Relaxed structures from a DFT study of Hf(NEtMe)4 adsorbed on Si(100)-(2×1), with one H on each dimer atom

They can include metastable forms and reference structures, such as a clean host or a free molecule. Learned potentials proposed many of the starting structures, and made any amorphous part.

A slab (C12H80HfN4Si112), relaxed in r2SCAN+rVV10 with the first 64 atoms held:
209
Lattice="15.3747 0 0 0 15.3747 0 0 0 34" pbc="T T F"
H 1.139 0 5.006
H 2.704 0 5.006
H 4.983 0 5.006
H 6.548 0 5.006
H 8.827 0 5.006
H 10.392 0 5.006
H 12.671 0 5.006
H 14.235 0 5.006
H 1.137 3.844 5
H 2.707 3.844 5
H 4.98 3.844 5
H 6.551 3.844 5
H 8.824 3.844 5
H 10.395 3.844 5
H 12.668 3.844 5
H 14.238 3.844 5
H 1.139 7.687 5.006
H 2.704 7.687 5.006
H 4.983 7.687 5.006
H 6.548 7.687 5.006
H 8.827 7.687 5.006
H 10.392 7.687 5.006
H 12.671 7.687 5.006
H 14.235 7.687 5.006
H 1.137 11.531 5
H 2.707 11.531 5
H 4.98 11.531 5
H 6.551 11.531 5
H 8.824 11.531 5
H 10.395 11.531 5
H 12.668 11.531 5
H 14.238 11.531 5
Si 0 0 5.928
Si 3.844 0 5.928
Si 7.687 0 5.928
Si 11.531 0 5.928
Si 0 3.844 5.928
Si 3.844 3.844 5.928
Si 7.687 3.844 5.928
Si 11.531 3.844 5.928
Si 0 7.687 5.928
Si 3.844 7.687 5.928
Si 7.687 7.687 5.928
Si 11.531 7.687 5.928
Si 0 11.531 5.928
Si 3.844 11.531 5.928
Si 7.687 11.531 5.928
Si 11.531 11.531 5.928
Si 0 1.922 7.287
Si 3.844 1.922 7.287
Si 7.687 1.922 7.287
Si 11.531 1.922 7.287
Si 0 5.766 7.287
Si 3.844 5.766 7.287
Si 7.687 5.766 7.287
Si 11.531 5.766 7.287
Si 0 9.609 7.287
Si 3.844 9.609 7.287
Si 7.687 9.609 7.287
Si 11.531 9.609 7.287
Si 0 13.453 7.287
Si 3.844 13.453 7.287
Si 7.687 13.453 7.287
Si 11.531 13.453 7.287
Si 1.924 1.955 8.647
Si 5.767 1.958 8.647
Si 13.453 1.957 8.636
Si 1.925 5.727 8.647
Si 5.768 5.728 8.649
Si 13.453 5.739 8.636
Si 1.922 9.639 8.643
Si 5.766 9.642 8.645
Si 9.61 9.642 8.642
Si 13.453 9.639 8.643
Si 1.922 13.423 8.642
Si 5.769 13.423 8.644
Si 13.453 13.408 8.632
Si 9.605 1.956 8.652
Si 9.604 5.725 8.65
Si 9.602 13.439 8.653
Si 1.927 0 9.922
Si 5.781 0.002 9.919
Si 1.924 7.684 9.919
Si 5.768 7.685 9.918
Si 9.61 7.686 9.915
Si 13.453 7.687 9.919
Si 13.45 15.364 9.886
Si 9.572 0.016 9.951
Si 1.935 3.84 10.097
Si 5.782 3.843 10.1
Si 9.585 3.839 10.105
Si 13.452 3.854 10.067
Si 1.917 11.532 10.076
Si 5.769 11.533 10.082
Si 9.615 11.535 10.073
Si 13.453 11.526 10.081
Si 0.002 7.686 11.235
Si 3.846 7.684 11.236
Si 7.69 7.686 11.235
Si 11.53 7.685 11.234
Si 3.865 15.367 11.226
Si 11.536 15.363 11.201
Si 15.36 15.369 11.209
Si 7.651 0.049 11.306
Si 3.868 3.832 11.505
Si 7.673 3.795 11.547
Si 11.532 3.851 11.464
Si 15.368 3.851 11.469
Si 3.837 11.534 11.472
Si 7.701 11.539 11.472
Si 11.533 11.53 11.482
Si 15.373 11.53 11.481
Si 3.847 1.784 12.732
Si 11.534 1.809 12.664
Si 15.333 1.816 12.682
Si 0.001 5.872 12.726
Si 3.855 5.877 12.742
Si 7.685 5.871 12.729
Si 11.531 5.87 12.726
Si 0 9.501 12.726
Si 3.837 9.511 12.714
Si 7.7 9.514 12.71
Si 11.533 9.5 12.724
Si 3.854 13.557 12.714
Si 7.706 13.555 12.727
Si 11.542 13.564 12.713
Si 15.37 13.564 12.711
Si 7.537 1.803 12.9
Si 1.879 1.224 13.867
Si 9.62 1.225 13.872
Si 13.429 1.211 13.92
Si 1.923 6.484 13.947
Si 5.777 6.549 13.942
Si 9.608 6.485 13.944
Si 13.453 6.482 13.944
Si 1.924 8.894 13.944
Si 5.771 8.944 13.923
Si 9.61 8.894 13.943
Si 13.453 8.891 13.944
Si 1.921 14.185 13.908
Si 9.63 14.19 13.93
Si 13.456 14.18 13.936
Si 5.785 14.056 13.973
Si 5.505 1.046 14.289
H 5.434 3.811 14.685
H 1.906 1.849 15.217
H 9.821 1.763 15.247
H 4.133 0.484 15.276
H 13.43 1.762 15.31
H 13.455 5.949 15.34
H 1.919 5.953 15.346
H 9.61 5.954 15.342
H 1.926 9.429 15.34
H 9.608 9.43 15.338
H 13.454 9.425 15.34
H 5.768 9.476 15.321
H 5.749 13.359 15.287
H 1.928 13.617 15.29
H 13.456 13.649 15.334
H 9.637 13.675 15.335
H 3.953 3.126 15.393
H 5.789 6.095 15.366
H 7.679 2.809 15.484
C 5.015 3.316 15.571
N 5.731 2.049 15.854
H 7.853 0.335 16.135
C 7.105 2.365 16.307
H 5.117 4.006 16.409
H 1.512 15.205 16.625
C 7.803 1.146 16.868
H 0.51 1.242 16.899
H 7.023 3.131 17.082
H 8.826 1.385 17.156
H 0.789 3.454 17.207
Hf 4.342 0.767 17.339
H 2.434 4.082 17.286
H 5.833 12.596 17.296
C 1.263 0.592 17.365
H 3.53 12.367 17.48
H 6.631 14.138 17.592
H 2.485 13.751 17.736
H 7.278 0.797 17.758
N 2.442 1.327 17.789
N 4.528 14.182 17.788
C 1.614 3.68 17.886
C 5.805 13.502 17.917
C 3.412 13.286 18.074
H 0.786 0.091 18.221
H 4.974 3.658 18.336
H 1.279 4.463 18.569
C 2.067 2.443 18.656
N 5.268 1.66 18.942
H 6.013 13.199 18.951
C 5.426 3.086 19.148
H 6.486 3.376 19.222
H 1.261 2.115 19.329
H 2.914 2.699 19.293
C 3.267 12.933 19.551
H 2.407 12.276 19.7
H 5.896 15.238 19.797
H 4.146 12.417 19.937
C 5.79 0.911 20.081
H 4.94 3.43 20.07
H 3.114 13.838 20.141
H 6.803 1.272 20.329
H 3.905 0.618 21.091
C 4.907 0.984 21.324
H 4.817 2.001 21.706
H 5.322 0.367 22.124

The free adsorbate (C12H32HfN4), relaxed in r2SCAN+rVV10:
49
C12H32HfN4
Hf -0.073 0.426 0.082
C 0.835 -1.381 3.037
C -0.361 -0.467 3.21
N -0.604 0.369 2.055
C -1.712 1.279 2.294
H 0.714 -2.023 2.161
H 1.75 -0.8 2.903
H 0.963 -2.015 3.916
H -0.21 0.167 4.098
H -1.259 -1.073 3.429
H -1.94 1.872 1.398
H -2.635 0.743 2.565
H -1.491 1.99 3.104
C 1.27 -3.514 -0.912
C 1.072 -2.098 -1.446
N 1.217 -1.058 -0.446
C 2.574 -0.928 0.052
H 0.566 -3.724 -0.104
H 2.279 -3.659 -0.525
H 1.111 -4.248 -1.705
H 1.788 -1.924 -2.268
H 0.073 -2.012 -1.887
H 2.883 -1.768 0.688
H 2.674 -0.02 0.659
H 3.3 -0.848 -0.772
C -2.409 -1.812 0.1
C -2.721 -0.808 -0.998
N -1.745 0.263 -1.09
C -2.146 1.236 -2.087
H -2.441 -1.344 1.086
H -1.416 -2.252 -0.031
H -3.132 -2.628 0.087
H -2.784 -1.335 -1.965
H -3.726 -0.387 -0.824
H -1.434 2.061 -2.135
H -3.134 1.663 -1.86
H -2.214 0.787 -3.09
C 1.559 1.553 -2.545
C 1.379 2.678 -1.54
N 0.749 2.262 -0.299
C 0.719 3.363 0.646
H 1.966 1.945 -3.478
H 0.609 1.063 -2.782
H 2.242 0.791 -2.168
H 0.784 3.486 -2.001
H 2.364 3.124 -1.325
H 0.149 4.22 0.254
H 1.733 3.727 0.871
H 0.264 3.058 1.589
